Relaxed structures from a DFT study of an adlayer of Cp on Si-terminated MnP-type RhSi(011) (axes b < a < c)

They can include metastable forms and reference structures, such as a clean host or a free molecule. Learned potentials proposed many of the starting structures, and made any amorphous part.

A slab (C15H15Rh48Si48), relaxed in rev-vdW-DF2 with the first 48 atoms held:
126
Lattice="13.2151 0 0 -5.5688 11.9845 0 0 0 25" pbc="T T F"
Si 12.645 1.027 6
Si 5.431 1.414 6
Si 7.949 4.023 6
Si 0.735 4.41 6
Si 3.253 7.019 6
Si 9.255 7.406 6
Si -1.443 10.016 6
Si 4.559 10.403 6
Rh 10.353 0.718 6.726
Rh 1.421 2.201 6.726
Rh 5.657 3.714 6.726
Rh 9.94 5.197 6.726
Rh 0.961 6.71 6.726
Rh 5.244 8.194 6.726
Rh -3.735 9.707 6.726
Rh 0.548 11.19 6.726
Rh 3.475 0.243 6.992
Rh 7.711 1.756 6.992
Rh -1.221 3.239 6.992
Rh 3.015 4.752 6.992
Rh 7.298 6.235 6.992
Rh -1.681 7.748 6.992
Rh 2.602 9.231 6.992
Rh 6.838 10.744 6.992
Si 3.701 2.543 7.718
Si 9.702 2.93 7.718
Si -0.995 5.539 7.718
Si 5.006 5.926 7.718
Si 7.524 8.535 7.718
Si 0.31 8.922 7.718
Si 2.828 11.531 7.718
Si -4.386 11.918 7.718
Si 0.161 2.173 8.795
Si 6.162 2.559 8.795
Si 8.68 5.169 8.795
Si 1.466 5.556 8.795
Si 3.984 8.165 8.795
Si -3.23 8.552 8.795
Si -0.712 11.161 8.795
Si 5.289 11.548 8.795
Rh 6.848 0.35 9.521
Rh 11.084 1.863 9.521
Rh 2.152 3.346 9.521
Rh 6.388 4.859 9.521
Rh -2.544 6.343 9.521
Rh 1.692 7.856 9.521
Rh 5.975 9.339 9.521
Rh -3.004 10.852 9.521
Rh 4.235 1.388 9.711
Rh 8.438 2.923 9.73
Rh -0.465 4.396 9.732
Rh 3.737 5.915 9.749
Rh 8.054 7.381 9.711
Rh -0.948 8.931 9.749
Rh 3.369 10.386 9.698
Rh 7.564 11.908 9.754
Si 5.777 7.069 10.45
Si 1.083 10.067 10.444
Si 9.116 0.704 10.466
Si 1.962 1.081 10.455
Si 4.415 3.716 10.487
Si 10.451 4.073 10.48
Si -0.256 6.698 10.49
Si 8.23 9.705 10.484
Si 5.624 0.392 11.689
Si 11.677 0.78 11.656
Si 0.957 3.44 11.692
Si 6.959 3.784 11.718
Si 9.412 6.407 11.656
Si 2.25 6.791 11.694
Si 4.775 9.414 11.674
Si -2.477 9.764 11.692
Rh 2.433 9.142 12.141
Rh 3.289 0.136 12.21
Rh 7.684 1.547 12.223
Rh -1.381 3.151 12.243
Rh 7.107 6.133 12.213
Rh -1.707 7.531 12.197
Rh 2.982 4.577 12.328
Rh 6.801 10.562 12.326
Rh 0.695 1.145 12.391
Rh 4.993 2.579 12.396
Rh 4.507 7.129 12.382
Rh 8.8 8.575 12.401
Rh -0.238 10.079 12.434
Rh 9.221 4.138 12.496
Rh 0.311 5.634 12.519
Rh 4.124 11.6 12.463
Si 9.904 1.92 13.032
Si -1.996 5.327 13.061
Si 2.708 2.277 13.228
Si 5.241 4.936 13.235
Si 0.548 7.96 13.237
Si 6.504 8.266 13.232
Si -4.165 10.937 13.226
Si 1.842 11.245 13.195
C 3.007 4.504 14.547
C 6.83 10.495 14.544
C 0.014 10.2 14.687
H 2.269 5.266 14.822
H -0.998 10.596 14.816
H 6.099 11.265 14.815
C 2.681 3.075 14.998
C 4.452 4.788 15.005
C 6.494 9.068 14.998
C -4.936 10.772 15.001
C 0.329 8.779 15.068
C 1.188 11.036 15.069
H 6.571 0.054 15.481
H 1.71 2.945 15.503
H -0.493 8.211 15.531
H 5.53 8.945 15.517
H 4.582 5.737 15.556
H -4.807 11.71 15.569
C 3.887 2.625 15.744
C 4.865 3.558 15.734
C 7.708 8.602 15.721
C 8.692 9.528 15.708
C 1.63 8.851 15.767
C 2.11 10.12 15.772
H 7.804 7.596 16.135
H 2.156 7.975 16.149
H -3.523 9.382 16.122
H 3.981 1.626 16.175
H 5.862 3.426 16.159
H 3.081 10.428 16.163

A slab (C15H15Rh48Si48), relaxed in rev-vdW-DF2 with the first 48 atoms held:
126
Lattice="13.2151 0 0 -5.5688 11.9845 0 0 0 25" pbc="T T F"
Si 12.645 1.027 6
Si 5.431 1.414 6
Si 7.949 4.023 6
Si 0.735 4.41 6
Si 3.253 7.019 6
Si 9.255 7.406 6
Si -1.443 10.016 6
Si 4.559 10.403 6
Rh 10.353 0.718 6.726
Rh 1.421 2.201 6.726
Rh 5.657 3.714 6.726
Rh 9.94 5.197 6.726
Rh 0.961 6.71 6.726
Rh 5.244 8.194 6.726
Rh -3.735 9.707 6.726
Rh 0.548 11.19 6.726
Rh 3.475 0.243 6.992
Rh 7.711 1.756 6.992
Rh -1.221 3.239 6.992
Rh 3.015 4.752 6.992
Rh 7.298 6.235 6.992
Rh -1.681 7.748 6.992
Rh 2.602 9.231 6.992
Rh 6.838 10.744 6.992
Si 3.701 2.543 7.718
Si 9.702 2.93 7.718
Si -0.995 5.539 7.718
Si 5.006 5.926 7.718
Si 7.524 8.535 7.718
Si 0.31 8.922 7.718
Si 2.828 11.531 7.718
Si -4.386 11.918 7.718
Si 0.161 2.173 8.795
Si 6.162 2.559 8.795
Si 8.68 5.169 8.795
Si 1.466 5.556 8.795
Si 3.984 8.165 8.795
Si -3.23 8.552 8.795
Si -0.712 11.161 8.795
Si 5.289 11.548 8.795
Rh 6.848 0.35 9.521
Rh 11.084 1.863 9.521
Rh 2.152 3.346 9.521
Rh 6.388 4.859 9.521
Rh -2.544 6.343 9.521
Rh 1.692 7.856 9.521
Rh 5.975 9.339 9.521
Rh -3.004 10.852 9.521
Rh 4.235 1.389 9.706
Rh 8.437 2.922 9.724
Rh -0.466 4.393 9.73
Rh 8.056 7.383 9.712
Rh -0.95 8.927 9.746
Rh 3.36 10.385 9.72
Rh 3.742 5.91 9.751
Rh 7.566 11.906 9.751
Si 9.111 0.706 10.468
Si 1.962 1.08 10.45
Si 4.421 3.709 10.486
Si 10.45 4.071 10.473
Si -0.272 6.697 10.485
Si 5.783 7.068 10.454
Si 8.242 9.702 10.489
Si 1.06 10.081 10.488
Si 2.297 6.77 11.644
Si 5.641 0.391 11.67
Si 11.683 0.777 11.651
Si 0.964 3.435 11.688
Si 6.965 3.783 11.713
Si 9.427 6.418 11.656
Si 4.779 9.411 11.68
Si -2.446 9.773 11.713
Rh 3.292 0.143 12.199
Rh 7.702 1.559 12.228
Rh -1.373 3.144 12.241
Rh 7.119 6.131 12.214
Rh 2.438 9.148 12.208
Rh 2.994 4.569 12.324
Rh -1.695 7.54 12.255
Rh 6.806 10.561 12.315
Rh 0.701 1.144 12.389
Rh 5 2.574 12.396
Rh 4.524 7.127 12.394
Rh 8.813 8.58 12.412
Rh 9.229 4.139 12.491
Rh 0.323 5.63 12.513
Rh -0.199 10.116 12.492
Rh 4.13 11.597 12.463
Si 9.915 1.921 13.029
Si -1.989 5.314 13.036
Si 0.561 7.945 13.042
Si 2.714 2.276 13.231
Si 5.255 4.925 13.236
Si 6.523 8.267 13.241
Si -4.157 10.936 13.234
Si 1.858 11.29 13.235
C 3.015 4.503 14.54
C 6.814 10.514 14.53
H -0.903 11.709 14.687
H 2.28 5.269 14.812
H 6.072 11.278 14.791
C -0.133 10.979 14.933
C 2.683 3.077 15
C 4.46 4.786 15.003
C 6.487 9.089 14.998
C -4.962 10.813 15.002
C 1.294 11.311 15.165
H -1.295 9.133 15.306
C -0.339 9.655 15.327
H 7.135 0.322 15.535
H 1.708 2.953 15.499
H 4.588 5.736 15.55
H 5.514 8.965 15.5
H -4.846 11.77 15.539
C 4.863 3.56 15.747
C 3.881 2.633 15.762
C 7.687 8.657 15.767
C 8.657 9.597 15.76
C 1.858 10.113 15.79
C 0.896 9.133 15.854
H 2.902 10.011 16.087
H 3.965 1.643 16.217
H 5.855 3.432 16.185
H 7.78 7.666 16.214
H 1.04 8.121 16.23
H -3.574 9.482 16.217

A slab (C15H15Rh48Si48), relaxed in rev-vdW-DF2 with the first 48 atoms held:
126
Lattice="13.2151 0 0 -5.5688 11.9845 0 0 0 25" pbc="T T F"
Si 12.645 1.027 6
Si 5.431 1.414 6
Si 7.949 4.023 6
Si 0.735 4.41 6
Si 3.253 7.019 6
Si 9.255 7.406 6
Si -1.443 10.016 6
Si 4.559 10.403 6
Rh 10.353 0.718 6.726
Rh 1.421 2.201 6.726
Rh 5.657 3.714 6.726
Rh 9.94 5.197 6.726
Rh 0.961 6.71 6.726
Rh 5.244 8.194 6.726
Rh -3.735 9.707 6.726
Rh 0.548 11.19 6.726
Rh 3.475 0.243 6.992
Rh 7.711 1.756 6.992
Rh -1.221 3.239 6.992
Rh 3.015 4.752 6.992
Rh 7.298 6.235 6.992
Rh -1.681 7.748 6.992
Rh 2.602 9.231 6.992
Rh 6.838 10.744 6.992
Si 3.701 2.543 7.718
Si 9.702 2.93 7.718
Si -0.995 5.539 7.718
Si 5.006 5.926 7.718
Si 7.524 8.535 7.718
Si 0.31 8.922 7.718
Si 2.828 11.531 7.718
Si -4.386 11.918 7.718
Si 0.161 2.173 8.795
Si 6.162 2.559 8.795
Si 8.68 5.169 8.795
Si 1.466 5.556 8.795
Si 3.984 8.165 8.795
Si -3.23 8.552 8.795
Si -0.712 11.161 8.795
Si 5.289 11.548 8.795
Rh 6.848 0.35 9.521
Rh 11.084 1.863 9.521
Rh 2.152 3.346 9.521
Rh 6.388 4.859 9.521
Rh -2.544 6.343 9.521
Rh 1.692 7.856 9.521
Rh 5.975 9.339 9.521
Rh -3.004 10.852 9.521
Rh 4.235 1.389 9.709
Rh 8.432 2.919 9.741
Rh -0.461 4.39 9.721
Rh 8.055 7.383 9.713
Rh -0.951 8.919 9.732
Rh 3.359 10.377 9.713
Rh 7.563 11.91 9.746
Rh 3.741 5.912 9.751
Si 10.474 4.062 10.443
Si 9.113 0.717 10.469
Si 1.959 1.077 10.455
Si 4.416 3.708 10.485
Si -0.27 6.697 10.477
Si 5.784 7.064 10.459
Si 8.239 9.71 10.484
Si 1.07 10.074 10.47
Si 2.291 6.763 11.648
Si 5.638 0.397 11.682
Si 11.641 0.798 11.694
Si 0.956 3.427 11.688
Si 6.938 3.794 11.693
Si 9.421 6.426 11.663
Si 4.78 9.395 11.681
Si -2.441 9.779 11.716
Rh 3.301 0.142 12.208
Rh -1.377 3.144 12.223
Rh 7.119 6.131 12.224
Rh -1.698 7.545 12.238
Rh 2.435 9.126 12.212
Rh 7.674 1.573 12.277
Rh 2.982 4.563 12.317
Rh 6.801 10.565 12.3
Rh 0.691 1.142 12.387
Rh 4.991 2.585 12.402
Rh 9.21 4.127 12.392
Rh 4.524 7.123 12.399
Rh 8.81 8.586 12.404
Rh -0.177 10.122 12.449
Rh 4.116 11.574 12.388
Rh 0.313 5.626 12.497
Si -2.003 5.285 13.025
Si 0.543 7.937 13.043
Si 9.919 1.927 13.222
Si 2.707 2.267 13.242
Si 6.525 8.274 13.234
Si -4.155 10.94 13.224
Si 1.845 11.287 13.226
Si 5.238 4.927 13.251
C 7.688 1.535 14.499
C 2.977 4.513 14.526
C 6.819 10.516 14.525
H 6.935 2.294 14.737
H 2.228 5.269 14.788
H 6.071 11.277 14.767
C 7.363 0.115 14.981
C 9.117 1.846 14.992
C 2.659 3.086 15
C 4.409 4.826 15.013
C 6.491 9.095 14.993
C -4.959 10.812 14.992
H 0.801 11.979 15.446
H 9.227 2.828 15.483
H 1.677 2.961 15.485
H 4.513 5.798 15.524
H 5.517 8.972 15.494
H -4.837 11.766 15.534
C 7.697 8.652 15.744
C 8.671 9.588 15.731
C 9.492 0.666 15.82
C 3.842 2.682 15.809
C 4.8 3.634 15.816
C 2.963 11.703 15.815
H 7.794 7.655 16.178
H -3.548 9.462 16.159
H 10.45 0.584 16.337
H 3.929 1.705 16.289
H 5.766 3.547 16.316
H 3.036 10.733 16.311

A slab (C15H15Rh48Si48), relaxed in rev-vdW-DF2 with the first 48 atoms held:
126
Lattice="13.2151 0 0 -5.5688 11.9845 0 0 0 25" pbc="T T F"
Si 12.645 1.027 6
Si 5.431 1.414 6
Si 7.949 4.023 6
Si 0.735 4.41 6
Si 3.253 7.019 6
Si 9.255 7.406 6
Si -1.443 10.016 6
Si 4.559 10.403 6
Rh 10.353 0.718 6.726
Rh 1.421 2.201 6.726
Rh 5.657 3.714 6.726
Rh 9.94 5.197 6.726
Rh 0.961 6.71 6.726
Rh 5.244 8.194 6.726
Rh -3.735 9.707 6.726
Rh 0.548 11.19 6.726
Rh 3.475 0.243 6.992
Rh 7.711 1.756 6.992
Rh -1.221 3.239 6.992
Rh 3.015 4.752 6.992
Rh 7.298 6.235 6.992
Rh -1.681 7.748 6.992
Rh 2.602 9.231 6.992
Rh 6.838 10.744 6.992
Si 3.701 2.543 7.718
Si 9.702 2.93 7.718
Si -0.995 5.539 7.718
Si 5.006 5.926 7.718
Si 7.524 8.535 7.718
Si 0.31 8.922 7.718
Si 2.828 11.531 7.718
Si -4.386 11.918 7.718
Si 0.161 2.173 8.795
Si 6.162 2.559 8.795
Si 8.68 5.169 8.795
Si 1.466 5.556 8.795
Si 3.984 8.165 8.795
Si -3.23 8.552 8.795
Si -0.712 11.161 8.795
Si 5.289 11.548 8.795
Rh 6.848 0.35 9.521
Rh 11.084 1.863 9.521
Rh 2.152 3.346 9.521
Rh 6.388 4.859 9.521
Rh -2.544 6.343 9.521
Rh 1.692 7.856 9.521
Rh 5.975 9.339 9.521
Rh -3.004 10.852 9.521
Rh 4.228 1.389 9.716
Rh 8.432 2.92 9.716
Rh -0.469 4.383 9.749
Rh 3.747 5.923 9.725
Rh 8.055 7.383 9.717
Rh -0.957 8.923 9.722
Rh 3.36 10.386 9.731
Rh 7.558 11.909 9.744
Si -0.29 6.72 10.441
Si 9.128 0.717 10.467
Si 1.95 1.071 10.46
Si 4.422 3.695 10.48
Si 10.468 4.068 10.477
Si 5.769 7.078 10.47
Si 8.242 9.709 10.481
Si 1.057 10.072 10.478
Si 5.591 0.448 11.668
Si 11.643 0.811 11.672
Si 0.962 3.423 11.684
Si 6.968 3.748 11.665
Si 9.46 6.388 11.705
Si 2.313 6.778 11.66
Si 4.781 9.399 11.687
Si -2.431 9.799 11.712
Rh 3.287 0.162 12.224
Rh 7.7 1.536 12.218
Rh 3.012 4.571 12.209
Rh 7.122 6.118 12.211
Rh -1.699 7.567 12.218
Rh 2.437 9.141 12.242
Rh -1.358 3.139 12.315
Rh 6.81 10.573 12.307
Rh 0.693 1.15 12.401
Rh 9.2 4.104 12.389
Rh 0.303 5.61 12.391
Rh 8.824 8.578 12.395
Rh 4.134 11.595 12.445
Rh 4.982 2.615 12.485
Rh 4.538 7.135 12.453
Rh -0.17 10.147 12.49
Si 0.517 7.912 13.02
Si 5.216 4.923 13.064
Si 1.834 11.318 13.052
Si 9.906 1.924 13.227
Si -1.986 5.33 13.21
Si 6.55 8.29 13.221
Si -4.153 10.934 13.227
Si 2.692 2.303 13.252
C -1.446 3.156 14.544
C 6.83 10.497 14.534
H -0.443 2.817 14.826
H 6.083 11.251 14.806
C 10.613 2.253 14.998
C -1.81 4.59 14.992
C 6.517 9.067 14.993
C -4.945 10.795 14.998
C 2.657 2.458 15.259
H 4.556 1.215 15.411
H 10.906 1.334 15.53
C 4.087 2.194 15.488
H 1.53 4.412 15.496
H 5.544 8.928 15.489
H -4.832 11.745 15.55
H 1.906 1.727 15.58
C 2.479 3.881 15.553
H -1.018 5.116 15.552
C 9.68 3.161 15.721
C 10.106 4.442 15.704
C 7.722 8.634 15.749
C 8.691 9.574 15.741
C 4.702 3.392 15.803
C 3.707 4.428 15.851
H 5.767 3.525 15.992
H 8.731 2.821 16.14
H 9.556 5.292 16.112
H 3.901 5.479 16.064
H 7.82 7.638 16.187
H -3.529 9.456 16.172

A slab (C20H20Rh48Si48), relaxed in rev-vdW-DF2 with the first 48 atoms held:
136
Lattice="13.2151 0 0 -5.5688 11.9845 0 0 0 25" pbc="T T F"
Si 12.645 1.027 6
Si 5.431 1.414 6
Si 7.949 4.023 6
Si 0.735 4.41 6
Si 3.253 7.019 6
Si 9.255 7.406 6
Si -1.443 10.016 6
Si 4.559 10.403 6
Rh 10.353 0.718 6.726
Rh 1.421 2.201 6.726
Rh 5.657 3.714 6.726
Rh 9.94 5.197 6.726
Rh 0.961 6.71 6.726
Rh 5.244 8.194 6.726
Rh -3.735 9.707 6.726
Rh 0.548 11.19 6.726
Rh 3.475 0.243 6.992
Rh 7.711 1.756 6.992
Rh -1.221 3.239 6.992
Rh 3.015 4.752 6.992
Rh 7.298 6.235 6.992
Rh -1.681 7.748 6.992
Rh 2.602 9.231 6.992
Rh 6.838 10.744 6.992
Si 3.701 2.543 7.718
Si 9.702 2.93 7.718
Si -0.995 5.539 7.718
Si 5.006 5.926 7.718
Si 7.524 8.535 7.718
Si 0.31 8.922 7.718
Si 2.828 11.531 7.718
Si -4.386 11.918 7.718
Si 0.161 2.173 8.795
Si 6.162 2.559 8.795
Si 8.68 5.169 8.795
Si 1.466 5.556 8.795
Si 3.984 8.165 8.795
Si -3.23 8.552 8.795
Si -0.712 11.161 8.795
Si 5.289 11.548 8.795
Rh 6.848 0.35 9.521
Rh 11.084 1.863 9.521
Rh 2.152 3.346 9.521
Rh 6.388 4.859 9.521
Rh -2.544 6.343 9.521
Rh 1.692 7.856 9.521
Rh 5.975 9.339 9.521
Rh -3.004 10.852 9.521
Rh 4.237 1.389 9.711
Rh 8.436 2.922 9.743
Rh -0.459 4.386 9.711
Rh 3.74 5.918 9.742
Rh 8.06 7.382 9.711
Rh -0.956 8.914 9.743
Rh 3.364 10.378 9.711
Rh 7.563 11.91 9.742
Si 9.111 0.719 10.476
Si 1.962 1.071 10.456
Si 4.415 3.715 10.476
Si 10.481 4.067 10.456
Si -0.281 6.711 10.476
Si 5.785 7.063 10.456
Si 8.238 9.707 10.476
Si 1.089 10.06 10.456
Si 5.645 0.408 11.686
Si 11.641 0.799 11.694
Si 0.949 3.404 11.685
Si 6.945 3.795 11.695
Si 9.468 6.4 11.686
Si 2.248 6.791 11.694
Si 4.772 9.396 11.685
Si -2.447 9.787 11.695
Rh 3.309 0.141 12.216
Rh -1.387 3.137 12.216
Rh 7.132 6.133 12.216
Rh 2.436 9.129 12.216
Rh 7.671 1.572 12.286
Rh 2.975 4.568 12.285
Rh -1.721 7.564 12.286
Rh 6.798 10.561 12.286
Rh 0.694 1.132 12.39
Rh 4.989 2.592 12.394
Rh 9.213 4.128 12.39
Rh 0.293 5.588 12.393
Rh 4.517 7.124 12.39
Rh 8.812 8.584 12.394
Rh -0.179 10.12 12.39
Rh 4.116 11.58 12.393
Si 9.928 1.938 13.23
Si 2.708 2.276 13.232
Si 5.232 4.935 13.231
Si -1.988 5.271 13.231
Si 0.536 7.931 13.23
Si 6.531 8.268 13.232
Si -4.16 10.927 13.231
Si 1.835 11.264 13.231
C 7.676 1.533 14.502
C 2.977 4.532 14.5
C -1.717 7.525 14.501
C 6.802 10.524 14.501
H 6.92 2.287 14.745
H 2.221 5.287 14.742
H -2.473 8.279 14.745
H 6.046 11.279 14.743
C 7.354 0.112 14.984
C 9.103 1.85 14.995
C 2.655 3.112 14.983
C 4.404 4.849 14.995
C -2.038 6.104 14.984
C -0.29 7.843 14.995
C 6.479 9.103 14.983
C -4.987 10.841 14.995
H 9.205 2.83 15.494
H 1.665 2.995 15.456
H 4.506 5.829 15.494
H 10.188 5.987 15.458
H -0.188 8.822 15.494
H 5.489 8.987 15.457
H -4.884 11.82 15.495
H 0.797 11.979 15.458
C 9.486 0.668 15.815
C 3.828 2.716 15.811
C 4.786 3.668 15.816
C -0.864 5.709 15.81
C 0.094 6.661 15.815
C 7.653 8.707 15.81
C 8.611 9.659 15.816
C 2.96 11.701 15.809
H 10.448 0.587 16.326
H 3.909 1.744 16.302
H 5.748 3.585 16.328
H -0.783 4.737 16.301
H 1.055 6.579 16.327
H 7.733 7.735 16.301
H -3.643 9.576 16.327
H 3.042 10.728 16.3

A slab (C20H20Rh48Si48), relaxed in rev-vdW-DF2 with the first 48 atoms held:
136
Lattice="13.2151 0 0 -5.5688 11.9845 0 0 0 25" pbc="T T F"
Si 12.645 1.027 6
Si 5.431 1.414 6
Si 7.949 4.023 6
Si 0.735 4.41 6
Si 3.253 7.019 6
Si 9.255 7.406 6
Si -1.443 10.016 6
Si 4.559 10.403 6
Rh 10.353 0.718 6.726
Rh 1.421 2.201 6.726
Rh 5.657 3.714 6.726
Rh 9.94 5.197 6.726
Rh 0.961 6.71 6.726
Rh 5.244 8.194 6.726
Rh -3.735 9.707 6.726
Rh 0.548 11.19 6.726
Rh 3.475 0.243 6.992
Rh 7.711 1.756 6.992
Rh -1.221 3.239 6.992
Rh 3.015 4.752 6.992
Rh 7.298 6.235 6.992
Rh -1.681 7.748 6.992
Rh 2.602 9.231 6.992
Rh 6.838 10.744 6.992
Si 3.701 2.543 7.718
Si 9.702 2.93 7.718
Si -0.995 5.539 7.718
Si 5.006 5.926 7.718
Si 7.524 8.535 7.718
Si 0.31 8.922 7.718
Si 2.828 11.531 7.718
Si -4.386 11.918 7.718
Si 0.161 2.173 8.795
Si 6.162 2.559 8.795
Si 8.68 5.169 8.795
Si 1.466 5.556 8.795
Si 3.984 8.165 8.795
Si -3.23 8.552 8.795
Si -0.712 11.161 8.795
Si 5.289 11.548 8.795
Rh 6.848 0.35 9.521
Rh 11.084 1.863 9.521
Rh 2.152 3.346 9.521
Rh 6.388 4.859 9.521
Rh -2.544 6.343 9.521
Rh 1.692 7.856 9.521
Rh 5.975 9.339 9.521
Rh -3.004 10.852 9.521
Rh 4.236 1.389 9.706
Rh 8.432 2.921 9.716
Rh -0.463 4.394 9.719
Rh 3.742 5.911 9.75
Rh 8.057 7.383 9.712
Rh -0.949 8.927 9.748
Rh 3.362 10.387 9.72
Rh 7.563 11.909 9.749
Si 1.962 1.079 10.446
Si 9.11 0.714 10.477
Si 4.421 3.709 10.483
Si 10.445 4.067 10.468
Si -0.276 6.696 10.485
Si 5.785 7.068 10.453
Si 8.24 9.707 10.486
Si 1.06 10.083 10.492
Si 2.298 6.776 11.644
Si 5.651 0.396 11.674
Si 11.648 0.804 11.682
Si 0.964 3.439 11.682
Si 6.968 3.777 11.712
Si 9.428 6.409 11.664
Si 4.78 9.412 11.682
Si -2.44 9.774 11.718
Rh 3.296 0.147 12.199
Rh 7.714 1.556 12.22
Rh -1.364 3.156 12.193
Rh 7.12 6.129 12.212
Rh 2.44 9.154 12.211
Rh 2.994 4.572 12.319
Rh -1.698 7.536 12.259
Rh 6.803 10.569 12.311
Rh 0.695 1.143 12.378
Rh 5.001 2.578 12.395
Rh 4.527 7.127 12.394
Rh 8.813 8.581 12.405
Rh 4.134 11.599 12.447
Rh 9.228 4.116 12.473
Rh 0.327 5.637 12.511
Rh -0.192 10.125 12.501
Si -1.985 5.284 13.038
Si 0.56 7.948 13.04
Si 9.921 1.925 13.241
Si 2.709 2.276 13.229
Si 5.256 4.921 13.24
Si 6.527 8.27 13.236
Si -4.16 10.941 13.229
Si 1.867 11.31 13.239
C 3.001 4.516 14.529
C 6.814 10.516 14.527
H -0.891 11.69 14.717
H 2.265 5.282 14.8
H 6.072 11.276 14.799
C 2.664 3.09 14.994
C 4.442 4.802 15.006
C 6.488 9.089 14.994
C -4.961 10.814 14.999
C -0.109 10.97 14.959
C 1.313 11.322 15.18
C 10.023 1.971 15.26
H 8.106 3.195 15.331
H -1.241 9.107 15.335
C 9.188 3.167 15.45
C -0.293 9.643 15.35
H 1.682 2.972 15.48
H 4.564 5.763 15.536
H 5.513 8.964 15.494
H -4.842 11.77 15.54
H 7.137 0.337 15.553
H 9.658 0.984 15.566
H 12.255 1.745 15.572
C 11.382 2.395 15.596
C 3.847 2.661 15.789
C 4.825 3.591 15.784
C 10.017 4.225 15.776
C 7.685 8.661 15.769
C 8.656 9.599 15.761
C 1.901 10.132 15.797
C 11.368 3.743 15.876
H 9.696 5.255 15.937
C 0.955 9.137 15.863
H -0.976 4.356 16.108
H 2.948 10.043 16.086
H 7.775 7.672 16.222
H 1.118 8.124 16.231
H -3.575 9.486 16.22
H 3.922 1.68 16.264
H 5.801 3.475 16.26

A slab (C20H20Rh48Si48), relaxed in rev-vdW-DF2 with the first 48 atoms held:
136
Lattice="13.2151 0 0 -5.5688 11.9845 0 0 0 25" pbc="T T F"
Si 12.645 1.027 6
Si 5.431 1.414 6
Si 7.949 4.023 6
Si 0.735 4.41 6
Si 3.253 7.019 6
Si 9.255 7.406 6
Si -1.443 10.016 6
Si 4.559 10.403 6
Rh 10.353 0.718 6.726
Rh 1.421 2.201 6.726
Rh 5.657 3.714 6.726
Rh 9.94 5.197 6.726
Rh 0.961 6.71 6.726
Rh 5.244 8.194 6.726
Rh -3.735 9.707 6.726
Rh 0.548 11.19 6.726
Rh 3.475 0.243 6.992
Rh 7.711 1.756 6.992
Rh -1.221 3.239 6.992
Rh 3.015 4.752 6.992
Rh 7.298 6.235 6.992
Rh -1.681 7.748 6.992
Rh 2.602 9.231 6.992
Rh 6.838 10.744 6.992
Si 3.701 2.543 7.718
Si 9.702 2.93 7.718
Si -0.995 5.539 7.718
Si 5.006 5.926 7.718
Si 7.524 8.535 7.718
Si 0.31 8.922 7.718
Si 2.828 11.531 7.718
Si -4.386 11.918 7.718
Si 0.161 2.173 8.795
Si 6.162 2.559 8.795
Si 8.68 5.169 8.795
Si 1.466 5.556 8.795
Si 3.984 8.165 8.795
Si -3.23 8.552 8.795
Si -0.712 11.161 8.795
Si 5.289 11.548 8.795
Rh 6.848 0.35 9.521
Rh 11.084 1.863 9.521
Rh 2.152 3.346 9.521
Rh 6.388 4.859 9.521
Rh -2.544 6.343 9.521
Rh 1.692 7.856 9.521
Rh 5.975 9.339 9.521
Rh -3.004 10.852 9.521
Rh 4.235 1.387 9.709
Rh -0.452 4.403 9.706
Rh 3.737 5.918 9.749
Rh 8.059 7.379 9.709
Rh 3.371 10.395 9.706
Rh 7.56 11.91 9.749
Rh 8.446 2.941 9.758
Rh -0.946 8.933 9.758
Si 1.958 1.079 10.449
Si 5.782 7.072 10.449
Si 9.125 0.707 10.492
Si 4.405 3.716 10.477
Si 10.479 4.075 10.452
Si -0.267 6.699 10.492
Si 8.228 9.708 10.477
Si 1.087 10.067 10.452
Si 5.62 0.382 11.687
Si 11.639 0.802 11.701
Si 0.949 3.431 11.682
Si 6.92 3.762 11.698
Si 9.443 6.374 11.687
Si 2.247 6.795 11.701
Si 4.772 9.423 11.682
Si -2.472 9.755 11.698
Rh 3.284 0.129 12.206
Rh 7.678 1.528 12.21
Rh -1.391 3.154 12.152
Rh 7.107 6.122 12.206
Rh -1.714 7.52 12.21
Rh 2.433 9.146 12.152
Rh 2.974 4.575 12.319
Rh 6.798 10.567 12.319
Rh 0.684 1.138 12.379
Rh 4.979 2.569 12.385
Rh 9.154 4.08 12.442
Rh 4.507 7.13 12.379
Rh 8.802 8.561 12.385
Rh -0.238 10.073 12.442
Rh 0.306 5.622 12.492
Rh 4.129 11.614 12.492
Si 9.919 1.947 13.239
Si 2.693 2.27 13.222
Si 5.224 4.933 13.224
Si -1.983 5.26 13.208
Si 0.527 7.939 13.239
Si 6.516 8.262 13.222
Si -4.168 10.925 13.224
Si 1.841 11.252 13.208
C 3.001 4.503 14.535
C 6.824 10.496 14.535
C 9.386 4.201 14.696
C -0.006 10.193 14.696
H 8.372 4.593 14.823
H 2.267 5.268 14.813
H -1.02 10.585 14.823
H 6.09 11.261 14.813
C 2.669 3.074 14.989
C 4.448 4.784 15
C 6.492 9.067 14.989
C -4.944 10.776 15
C 9.703 2.78 15.073
C 10.555 5.038 15.084
C 0.311 8.772 15.073
C 1.163 11.03 15.084
H 6.54 0.045 15.498
H 8.882 2.212 15.539
H 1.694 2.95 15.489
H 4.576 5.733 15.55
H 10.364 6.038 15.498
H -0.509 8.204 15.539
H 5.517 8.942 15.489
H -4.816 11.726 15.55
C 3.868 2.626 15.748
C 4.848 3.555 15.741
C 7.691 8.619 15.748
C 8.671 9.548 15.741
C 11.004 2.851 15.768
C -1.735 4.122 15.781
C 1.613 8.843 15.768
C 2.088 10.114 15.781
H 11.537 1.975 16.142
H 2.145 7.967 16.142
H 3.955 1.629 16.184
H 5.84 3.423 16.179
H -0.763 4.429 16.169
H 7.777 7.621 16.185
H -3.553 9.416 16.179
H 3.061 10.421 16.169
